Relaxed structures from a DFT study of H on N's site in YAl3N4 (Cm)

They can include metastable forms and reference structures, such as a clean host or a free molecule. Learned potentials proposed many of the starting structures, and made any amorphous part.

A periodic cell (Al27HN35Y9, charge +1, net moment 1 μB), relaxed in DD-RSH-CAM:
72
Lattice="0 -9.8123 0 9.1326 0 5.0285 -8.6343 -4.9061 5.0669" pbc="T T T"
Y 0.07 -9.814 0.079
N 0.093 -8.119 1.348
N 0.091 -1.697 1.348
N 0.114 -4.908 1.351
Al 1.78 -8.125 2.093
Al 1.824 -4.905 2.084
Al 1.78 -1.686 2.092
Al -1.372 -8.162 2.459
Al -1.355 -4.909 2.474
Al -1.373 -1.656 2.461
N 4.741 -8.23 3.309
N 4.743 -1.583 3.309
N -1.198 -9.815 3.416
N 4.699 -4.906 3.408
N -1.281 -6.541 3.51
N -1.281 -3.278 3.51
N -4.622 -9.81 3.942
N 1.302 -8.161 3.965
N -4.589 -6.544 3.987
N 1.27 -4.904 3.959
N -4.588 -3.267 3.988
N 1.301 -1.648 3.964
Al 6.356 -8.198 4.389
Al 6.312 -4.905 4.436
Al 6.357 -1.612 4.388
Al -5.501 -11.442 4.475
Al 0.412 -9.811 4.452
Al -5.502 -8.18 4.475
Al 0.388 -6.544 4.465
Al -5.503 -4.906 4.468
Al 0.388 -3.266 4.466
Y -2.692 -9.815 5.003
Y 3.266 -8.165 5.004
Y 3.209 -4.908 5.041
Y 3.264 -1.652 5.003
Y -2.706 -6.417 5.184
Y -2.706 -3.389 5.185
N -2.565 -11.472 6.344
N 3.348 -9.815 6.327
N -2.565 -8.152 6.341
N 3.388 -6.552 6.37
N 3.389 -3.265 6.371
N -5.832 -11.441 6.525
N 0.102 -9.811 6.503
N -5.832 -8.182 6.525
N 6.016 -8.184 6.455
N 0.149 -6.565 6.513
N -6.005 -4.905 6.507
H -2.077 -4.906 6.474
N 6.036 -4.906 6.49
N 0.15 -3.245 6.512
N 6.017 -1.629 6.457
Al -0.853 -11.429 7.116
Al 5.051 -9.813 7.093
Al -0.854 -8.193 7.115
Al 5.089 -6.542 7.129
Al 5.09 -3.27 7.129
Al -0.521 -4.905 7.217
Al -4.305 -4.906 7.447
Al -4.054 -11.436 7.466
Al 1.902 -9.815 7.479
Al -4.053 -8.19 7.465
Al 1.938 -6.577 7.5
Al 1.94 -3.239 7.5
N 2.023 -11.439 8.487
N 2.021 -8.189 8.486
N 1.98 -4.908 8.458
N -1.436 -11.445 8.969
N -1.436 -8.176 8.969
N -1.327 -4.904 8.956
Y 0.489 -11.429 10.068
Y 0.489 -8.199 10.068

A periodic cell (Al27HN35Y9), relaxed in DD-RSH-CAM:
72
Lattice="0 -9.8123 0 9.1326 0 5.0285 -8.6343 -4.9061 5.0669" pbc="T T T"
Y 0.017 -9.814 0.037
N 0.074 -8.142 1.338
N 0.074 -1.673 1.336
N 0.117 -4.91 1.362
N 2.603 -9.812 1.468
Al 1.764 -8.158 2.097
Al 1.822 -4.907 2.101
Al 1.765 -1.653 2.097
Al -1.381 -8.165 2.467
Al -1.351 -4.908 2.491
Al -1.381 -1.649 2.467
N -1.224 -9.813 3.436
N 4.699 -8.202 3.374
N 4.693 -4.906 3.421
N 4.702 -1.608 3.372
N -1.282 -6.55 3.491
N -1.278 -3.264 3.487
N -4.61 -13.071 3.99
N -4.618 -9.811 3.968
N 1.267 -8.166 3.967
N -4.612 -6.552 3.99
N 1.26 -4.906 3.979
N 1.268 -1.643 3.966
Al 6.32 -8.19 4.382
Al 6.305 -4.906 4.448
Al 6.323 -1.622 4.38
Al -5.506 -11.439 4.496
Al 0.387 -9.812 4.456
Al -5.507 -8.185 4.496
Al 0.361 -6.542 4.48
Al -5.505 -4.906 4.533
Al 0.363 -3.27 4.479
Y -2.696 -9.813 5.045
Y 3.221 -8.173 5.019
Y 9.12 -3.292 5.021
Y 3.222 -1.644 5.016
Y 3.203 -4.908 5.053
Y -2.738 -6.422 5.177
Y -2.735 -3.383 5.171
H -1.408 -4.906 5.66
N -2.564 -11.481 6.377
N 3.344 -9.815 6.356
N -2.564 -8.144 6.375
N 3.383 -6.552 6.379
N 3.384 -3.264 6.378
N -5.843 -11.447 6.54
N 0.096 -9.812 6.521
N -5.843 -8.178 6.54
N 6.014 -8.191 6.465
N 6.028 -4.907 6.502
N 6.015 -1.621 6.469
N 0.189 -13.029 6.554
N 0.189 -6.595 6.556
Al -0.851 -11.437 7.136
Al 5.05 -9.813 7.11
Al -0.851 -8.188 7.136
Al 5.08 -6.547 7.137
Al -0.553 -4.905 7.128
Al 5.081 -3.265 7.136
Al -4.196 -4.903 7.37
Al -4.059 -11.449 7.494
Al 1.899 -9.814 7.502
Al -4.058 -8.175 7.494
Al 1.947 -6.574 7.529
Al 1.948 -3.24 7.529
N 2.022 -11.432 8.513
N 2.021 -8.194 8.512
N 1.999 -4.906 8.493
N -1.381 -4.906 8.873
N -1.437 -11.443 8.991
N -1.436 -8.182 8.991
Y 0.486 -11.432 10.087

A periodic cell (Al27HN35Y9, charge -1, net moment 1 μB), relaxed in DD-RSH-CAM:
72
Lattice="0 -9.8123 0 9.1326 0 5.0285 -8.6343 -4.9061 5.0669" pbc="T T T"
N 0.092 -8.161 1.33
N 0.092 -1.651 1.328
N 0.115 -4.908 1.363
N 2.65 -9.811 1.505
Al 1.778 -8.169 2.104
Al 1.822 -4.907 2.103
Al 1.778 -1.641 2.103
Al -1.377 -8.184 2.449
Al -1.377 -1.631 2.448
Al -1.364 -4.908 2.492
N -1.226 -9.813 3.435
N 4.707 -8.194 3.395
N -1.282 -6.58 3.443
N 4.684 -4.906 3.437
N -1.278 -3.235 3.44
N 4.708 -1.616 3.394
N -4.588 -13.037 3.98
N -4.631 -9.811 3.967
N 1.255 -8.161 3.975
N -4.589 -6.587 3.981
N 1.258 -4.906 3.972
N 1.256 -1.648 3.972
Al 6.322 -8.196 4.421
Al 6.323 -1.616 4.42
Al -5.504 -11.444 4.488
Al 0.379 -9.811 4.462
Al -5.504 -8.18 4.488
Al 0.334 -6.524 4.486
Al 6.298 -4.906 4.465
Al 0.336 -3.287 4.484
Al -5.418 -4.906 4.552
Y -2.706 -9.812 5.045
Y 3.211 -8.176 5.017
Y 9.123 -6.53 5.029
Y 9.122 -3.284 5.031
Y 3.21 -1.641 5.016
Y -8.577 -4.905 5.064
Y 3.193 -4.909 5.061
Y -2.691 -6.41 5.171
Y -2.689 -3.398 5.166
H -1.232 -4.907 5.31
N -2.575 -11.463 6.39
N 3.33 -9.815 6.362
N -2.573 -8.162 6.39
N 3.372 -6.559 6.379
N 3.372 -3.258 6.378
N -5.845 -11.446 6.547
N 0.088 -9.812 6.532
N -5.845 -8.178 6.547
N 6.002 -8.196 6.471
N 6.013 -4.907 6.503
N 6.002 -1.618 6.474
N 0.147 -13.04 6.569
N 0.148 -6.582 6.569
Al 5.037 -9.813 7.113
Al 5.073 -6.559 7.147
Al -0.785 -4.906 7.09
Al 5.073 -3.254 7.146
Al -0.871 -11.443 7.15
Al -0.87 -8.181 7.15
Al -4.107 -4.904 7.389
Al -4.056 -11.45 7.503
Al 1.883 -9.814 7.506
Al -4.055 -8.175 7.502
Al 1.925 -6.554 7.529
Al 1.926 -3.261 7.528
N 2.013 -11.439 8.512
N 2.011 -8.189 8.512
N 2.075 -4.907 8.503
N -1.44 -11.441 9.014
N -1.439 -8.182 9.015
N -1.385 -4.906 8.978

A periodic cell (Al27HN35Y9, charge -2), relaxed in DD-RSH-CAM:
72
Lattice="0 -9.8123 0 9.1326 0 5.0285 -8.6343 -4.9061 5.0669" pbc="T T T"
N 0.073 -8.138 1.33
N 0.072 -1.669 1.33
N 0.115 -4.907 1.353
N 2.553 -9.81 1.546
Al 1.743 -8.162 2.122
Al 1.823 -4.906 2.095
Al 1.743 -1.646 2.121
Al -1.4 -8.18 2.437
Al -1.401 -1.638 2.435
Al -1.382 -4.91 2.472
N -1.231 -9.815 3.425
N 4.706 -8.206 3.38
N -1.306 -6.579 3.412
N 4.682 -4.906 3.424
N -1.304 -3.239 3.408
N 4.707 -1.606 3.378
N -4.554 -13.02 3.98
N -4.639 -9.81 3.959
N 1.231 -8.148 3.989
N -4.554 -6.603 3.978
N 1.278 -4.905 3.955
N 1.232 -1.662 3.988
Al 6.322 -8.212 4.426
Al 6.322 -1.599 4.424
Al -5.489 -11.457 4.485
Al 0.368 -9.811 4.466
Al -5.489 -8.166 4.484
Al 0.302 -6.487 4.492
Al 6.291 -4.904 4.461
Al 0.302 -3.324 4.49
Al -5.324 -4.906 4.619
Y -2.716 -9.814 5.033
Y 3.203 -8.172 5.002
Y 9.119 -3.284 5.02
Y 3.203 -1.645 5.002
Y -8.517 -4.903 5.088
Y 3.202 -4.907 5.061
Y -2.631 -6.357 5.24
H -1.049 -4.905 5.167
Y -2.629 -3.455 5.237
N 3.318 -9.814 6.346
N -2.574 -11.46 6.38
N -2.572 -8.166 6.379
N 3.375 -6.563 6.372
N 3.375 -3.253 6.373
N -5.85 -11.448 6.548
N 0.086 -9.812 6.545
N -5.85 -8.174 6.548
N 5.987 -8.201 6.469
N 6.002 -4.907 6.485
N 5.982 -1.615 6.469
N 0.15 -13.036 6.591
N 0.152 -6.587 6.587
Al 5.024 -9.812 7.104
Al -0.854 -4.907 7.132
Al -0.871 -11.447 7.151
Al -0.87 -8.176 7.151
Al 5.075 -6.566 7.157
Al 5.075 -3.248 7.159
Al -4.154 -4.906 7.315
Al -4.059 -11.461 7.494
Al 1.887 -9.816 7.508
Al -4.058 -8.166 7.493
Al 1.933 -6.545 7.533
Al 1.931 -3.272 7.533
N 2.024 -11.442 8.512
N 2.023 -8.188 8.512
N 2.123 -4.909 8.514
N -1.451 -11.441 9.013
N -1.449 -8.18 9.014
N -1.352 -4.906 9.069
Y 0.485 -11.434 10.084

A periodic cell (Al27HN35Y9, charge +2), relaxed in r2SCAN:
72
Lattice="0 -9.8123 0 9.1326 0 5.0285 -8.6343 -4.9061 5.0669" pbc="T T T"
Y 0.017 -9.814 0.12
N 0.136 -8.119 1.37
N 0.124 -4.908 1.358
N 0.134 -1.698 1.37
Al 1.836 -8.118 2.091
Al 1.841 -4.906 2.078
Al 1.834 -1.693 2.09
Al 4.378 -9.81 2.474
Al -1.357 -8.16 2.459
Al -1.355 -4.908 2.464
Al -1.358 -1.657 2.461
N 4.74 -8.204 3.336
N 4.739 -1.605 3.337
N -1.187 -9.815 3.402
N 4.718 -4.905 3.399
N -1.276 -6.543 3.506
N -1.277 -3.277 3.507
N -4.61 -9.811 3.941
N 1.275 -4.906 3.95
N 1.316 -8.163 3.958
N -4.602 -6.526 3.985
N -4.603 -3.285 3.985
N 1.313 -1.648 3.957
Al 0.426 -9.812 4.444
Al 6.358 -8.181 4.392
Al 0.402 -6.545 4.45
Al -5.551 -4.906 4.431
Al 6.328 -4.906 4.432
Al 0.401 -3.269 4.45
Al 6.357 -1.63 4.392
Al -5.498 -11.434 4.479
Al -5.498 -8.189 4.479
Y -2.677 -9.81 4.999
Y 3.268 -8.161 5.021
Y 3.219 -4.909 5.026
Y 3.264 -1.658 5.021
Y -2.71 -6.449 5.147
Y -2.714 -3.353 5.148
N -2.559 -11.475 6.342
N 3.364 -9.816 6.344
N -2.56 -8.143 6.341
N 6.039 -8.181 6.449
N 3.398 -6.538 6.386
N 3.398 -3.281 6.386
N -5.812 -11.435 6.511
N 0.108 -9.811 6.489
N -5.812 -8.188 6.512
N 0.118 -6.55 6.486
N -5.873 -4.906 6.477
N 6.049 -4.907 6.483
N 0.117 -3.261 6.484
N 6.04 -1.633 6.451
H -2.819 -4.902 6.57
Al -0.849 -11.427 7.114
Al 5.074 -9.814 7.094
Al -0.851 -8.195 7.113
Al 5.109 -6.538 7.117
Al 5.108 -3.276 7.117
Al -0.31 -4.906 7.337
Al -4.054 -11.428 7.465
Al 1.897 -9.813 7.472
Al -4.054 -8.194 7.465
Al 1.942 -6.601 7.49
Al 1.944 -3.215 7.49
N 1.874 -4.907 8.422
N 2.025 -11.435 8.479
N 2.024 -8.192 8.479
N -1.347 -4.906 8.918
N -1.426 -11.445 8.961
N -1.427 -8.178 8.96
Y 0.498 -11.431 10.072
Y 0.497 -8.197 10.071
